Relaxed structures: P-62m TaN(11-20) on Pm-3m SrTiO3(100)

3 cells of TaN(11-20) on 5 of SrTiO3(100), with [1-100] along [012]; the film is strained by +0.1% and −3.0% in the plane and +1.4% along its normal. The learned potential PET-MAD placed the film on the substrate, for up to three pairs of terminations. DFT then relaxed up to 6 Å on each side of the interface, with the rest of the substrate held and the rest of the film rigid, and the same atoms of each slab alone.

The strained slab of P-62m TaN(11-20) alone (45 N and 45 Ta atoms), relaxed in r2SCAN+rVV10:
90
Lattice="3.902 7.804 0 -7.804 3.902 0 0 0 25.6" pbc="T T F"
N -0.724 0.522 7.002
N -3.326 1.823 7.002
N -5.927 3.123 7.002
N 0.777 3.527 7.003
N -1.825 4.828 7.003
N -4.426 6.128 7.003
N 1.977 5.927 7.395
N -0.624 7.227 7.394
N -3.225 8.528 7.395
Ta 0.005 5.235 7.861
Ta -2.596 6.536 7.861
Ta -5.198 7.837 7.861
Ta 1.349 7.919 7.86
Ta -1.253 9.22 7.86
Ta -3.854 10.521 7.86
Ta 0.026 2.024 7.955
Ta -2.575 3.325 7.955
Ta -5.177 4.626 7.955
N 1.214 4.404 9.537
N -1.387 5.705 9.537
N -3.988 7.006 9.537
N 2.742 7.452 9.537
N 0.14 8.752 9.537
N -2.461 10.053 9.537
N 0.027 2.026 10.019
N -2.574 3.327 10.019
N -5.176 4.627 10.019
Ta -1.93 1.359 10.567
Ta -4.531 2.66 10.567
Ta -7.132 3.961 10.567
Ta -0.618 3.993 10.567
Ta -3.219 5.294 10.567
Ta 1.978 5.928 10.589
Ta -5.821 6.594 10.567
Ta -0.623 7.229 10.589
Ta -3.224 8.529 10.589
N -0.733 0.494 12.147
N -3.334 1.794 12.147
N -5.935 3.095 12.147
N 0.787 3.559 12.147
N -1.815 4.86 12.147
N -4.416 6.161 12.147
N 1.979 5.928 12.637
N -0.623 7.229 12.637
N -3.224 8.53 12.637
Ta 0.027 2.026 13.224
Ta -2.575 3.327 13.224
Ta -5.176 4.627 13.224
Ta 0.022 5.271 13.2
Ta -2.579 6.572 13.2
Ta -5.18 7.873 13.2
Ta 1.33 7.885 13.201
Ta -1.271 9.185 13.201
Ta -3.872 10.486 13.201
N 1.245 4.461 14.827
N -1.357 5.762 14.827
N -3.958 7.062 14.827
N 2.717 7.4 14.828
N 0.116 8.701 14.828
N -2.485 10.002 14.828
N 0.031 2.03 15.224
N -2.57 3.33 15.224
N -5.172 4.631 15.224
Ta -1.922 1.376 15.786
Ta -4.524 2.677 15.786
Ta -7.125 3.977 15.786
Ta -0.619 3.983 15.788
Ta -3.22 5.284 15.788
Ta -5.821 6.585 15.788
Ta 1.982 5.932 15.992
Ta -0.62 7.233 15.992
Ta -3.221 8.533 15.992
N -0.662 0.645 17.389
N -3.263 1.946 17.389
N -5.864 3.246 17.389
N 0.728 3.42 17.387
N -1.873 4.721 17.387
N -4.475 6.022 17.387
Ta 0.01 5.238 18.319
N 1.984 5.935 18.321
Ta -2.591 6.539 18.319
N -0.618 7.235 18.321
Ta -5.192 7.84 18.319
Ta 1.357 7.933 18.328
N -3.219 8.536 18.321
Ta -1.244 9.233 18.328
Ta -3.846 10.534 18.328
Ta 0.035 2.033 18.642
Ta -2.567 3.334 18.642
Ta -5.168 4.634 18.642

The interface (45 N, 75 O, 25 Sr, 45 Ta and 25 Ti atoms), relaxed in r2SCAN+rVV10:
215
Lattice="3.902 7.804 0 -7.804 3.902 0 0 0 44.8" pbc="T T F"
O -3.856 1.98 6.581
O 0.046 1.979 6.581
O -5.815 3.937 6.575
O -1.913 3.937 6.575
O -3.856 5.881 6.581
O 0.046 5.881 6.581
O -5.815 7.839 6.575
O -1.913 7.839 6.575
O 1.989 7.839 6.575
O -3.856 9.783 6.581
Ti -2.012 1.904 6.669
Ti -5.914 5.806 6.669
Ti -2.012 5.806 6.669
Ti 1.89 5.806 6.669
Ti -2.012 9.708 6.669
Sr -3.937 3.886 8.409
Sr -0.035 3.886 8.409
Sr -3.937 7.787 8.409
Sr -0.035 7.787 8.409
Sr 3.867 7.787 8.409
O -1.932 1.957 8.509
O -5.834 5.859 8.509
O -1.932 5.859 8.509
O 1.97 5.859 8.509
O -1.932 9.761 8.509
Ti -1.994 1.948 10.477
O -3.88 1.952 10.46
O 0.022 1.952 10.46
O -5.825 3.902 10.46
O -1.923 3.902 10.46
Ti -5.896 5.85 10.477
Ti -1.994 5.85 10.477
Ti 1.908 5.85 10.477
O -3.88 5.854 10.46
O 0.022 5.854 10.46
O -5.825 7.804 10.46
O -1.923 7.804 10.46
O 1.979 7.804 10.46
O -3.88 9.756 10.46
Ti -1.994 9.752 10.477
Sr 0 0 12.399
O -1.951 1.951 12.399
Sr -3.902 3.902 12.399
Sr 0 3.902 12.399
O -5.853 5.853 12.399
O -1.951 5.853 12.399
O 1.951 5.853 12.399
Sr -3.902 7.804 12.399
Sr 0 7.804 12.399
O -1.951 9.755 12.399
O -3.902 1.951 14.35
Ti -1.951 1.951 14.35
O 0 1.951 14.35
O -5.853 3.902 14.35
O -1.951 3.902 14.35
O 1.951 3.902 14.35
Ti -5.853 5.853 14.35
O -3.902 5.853 14.35
Ti -1.951 5.853 14.35
O 0 5.853 14.35
Ti 1.951 5.853 14.35
O -1.951 7.804 14.35
O 1.951 7.804 14.35
O -3.902 9.755 14.35
Ti -1.951 9.755 14.35
Sr 0 0 16.301
O -1.951 1.951 16.301
Sr -3.902 3.902 16.301
Sr 0 3.902 16.301
O -5.853 5.853 16.301
O -1.951 5.853 16.301
O 1.951 5.853 16.301
Sr -3.902 7.804 16.301
Sr 0 7.804 16.301
O -1.951 9.755 16.301
O -3.902 1.951 18.252
Ti -1.951 1.951 18.252
O 0 1.951 18.252
O -5.853 3.902 18.252
O -1.951 3.902 18.252
O 1.951 3.902 18.252
Ti -5.853 5.853 18.252
O -3.902 5.853 18.252
Ti -1.951 5.853 18.252
O 0 5.853 18.252
Ti 1.951 5.853 18.252
O -1.951 7.804 18.252
O 1.951 7.804 18.252
O -3.902 9.755 18.252
Ti -1.951 9.755 18.252
Sr 0.002 0.004 20.187
O -1.959 1.937 20.162
Sr -3.909 3.903 20.185
Sr 0.004 3.901 20.185
O -5.849 5.856 20.169
O -1.945 5.874 20.165
O 1.935 5.864 20.162
Sr -3.903 7.801 20.188
Sr -0.002 7.803 20.189
O -1.933 9.74 20.164
O -1.952 3.906 22.033
O 0.002 1.952 22.136
O -5.847 3.898 22.138
O -3.899 5.857 22.145
O -3.902 9.755 22.056
Ti -1.954 1.957 22.204
O 1.948 3.907 22.151
Ti -1.958 5.842 22.208
Ti -5.854 5.854 22.229
O 0.009 5.859 22.151
Ti 1.954 5.855 22.207
O -1.941 7.785 22.165
O 1.942 7.826 22.151
Ti -1.956 9.75 22.211
O -0.01 9.751 22.161
Sr -3.887 3.893 23.974
Sr -0.039 3.907 23.965
O 2.04 5.913 24.047
Sr -0.004 7.775 23.99
Sr -3.908 7.851 23.985
Sr -3.891 11.682 23.966
O -1.959 2.109 24.054
O -1.919 5.707 24.069
O -5.849 5.84 24.083
O -2.056 9.718 24.055
N -1.896 0.952 26.64
N -4.472 2.31 26.593
N -7.111 3.616 26.61
N 0.479 5.796 26.58
N -2.119 7.141 26.612
N -4.694 8.375 26.609
N -0.682 3.396 26.949
N -3.32 4.7 26.955
N -5.907 6.005 27.071
Ta -1.339 5.403 27.446
Ta -0.066 1.415 27.519
Ta -2.662 2.699 27.474
Ta -5.272 4.01 27.508
Ta 1.273 4.094 27.506
Ta -3.939 6.681 27.524
Ta 1.248 7.274 27.604
Ta -1.354 8.624 27.586
Ta -3.953 9.898 27.58
N -4.059 3.175 29.144
N 0.058 4.934 29.137
N -2.533 6.225 29.143
N -1.462 1.882 29.151
N -6.67 4.467 29.163
N -5.134 7.541 29.165
N -1.347 8.606 29.64
N -3.95 9.906 29.636
N 1.25 7.306 29.652
Ta -0.698 3.408 30.199
Ta -3.3 4.703 30.198
Ta 1.895 5.339 30.183
Ta -5.901 6.003 30.199
Ta -0.708 6.635 30.176
Ta -3.304 7.941 30.185
Ta 3.208 7.969 30.187
Ta 0.609 9.275 30.18
Ta -1.993 10.571 30.182
N -1.89 1.034 31.763
N -4.491 2.335 31.763
N -7.093 3.636 31.763
N 0.492 5.773 31.763
N -2.109 7.073 31.763
N -4.71 8.374 31.763
N -0.698 3.403 32.254
N -3.299 4.704 32.254
N -5.901 6.005 32.254
Ta -0.053 1.446 32.816
Ta -2.654 2.746 32.816
Ta -5.255 4.047 32.816
Ta 1.255 4.059 32.818
Ta -1.346 5.36 32.818
Ta -3.948 6.66 32.818
Ta 1.252 7.305 32.84
Ta -1.349 8.606 32.84
Ta -3.951 9.906 32.84
N -1.432 1.936 34.443
N -4.034 3.237 34.443
N -6.635 4.538 34.443
N 0.041 4.875 34.444
N -2.561 6.176 34.444
N -5.162 7.476 34.444
N 1.256 7.309 34.84
N -1.345 8.61 34.84
N -3.946 9.91 34.84
Ta 1.904 5.354 35.402
Ta -0.697 6.655 35.402
Ta -3.298 7.956 35.402
Ta 3.208 7.962 35.404
Ta 0.607 9.262 35.404
Ta -1.995 10.563 35.404
Ta -0.695 3.407 35.608
Ta -3.296 4.708 35.608
Ta -5.898 6.008 35.608
N 0.564 5.924 37.005
N -2.038 7.224 37.005
N -4.639 8.525 37.005
N 1.953 8.699 37.003
N -0.648 10 37.003
N -3.25 11.301 37.003
Ta -0.065 1.413 37.935
Ta -2.667 2.714 37.935
N -0.693 3.41 37.937
Ta -5.268 4.014 37.935
Ta 1.282 4.107 37.944
N -3.294 4.71 37.937
Ta -1.32 5.408 37.944
N -5.896 6.011 37.937
Ta -3.921 6.709 37.944
Ta 1.26 7.312 38.258
Ta -1.341 8.613 38.258
Ta -3.943 9.913 38.258
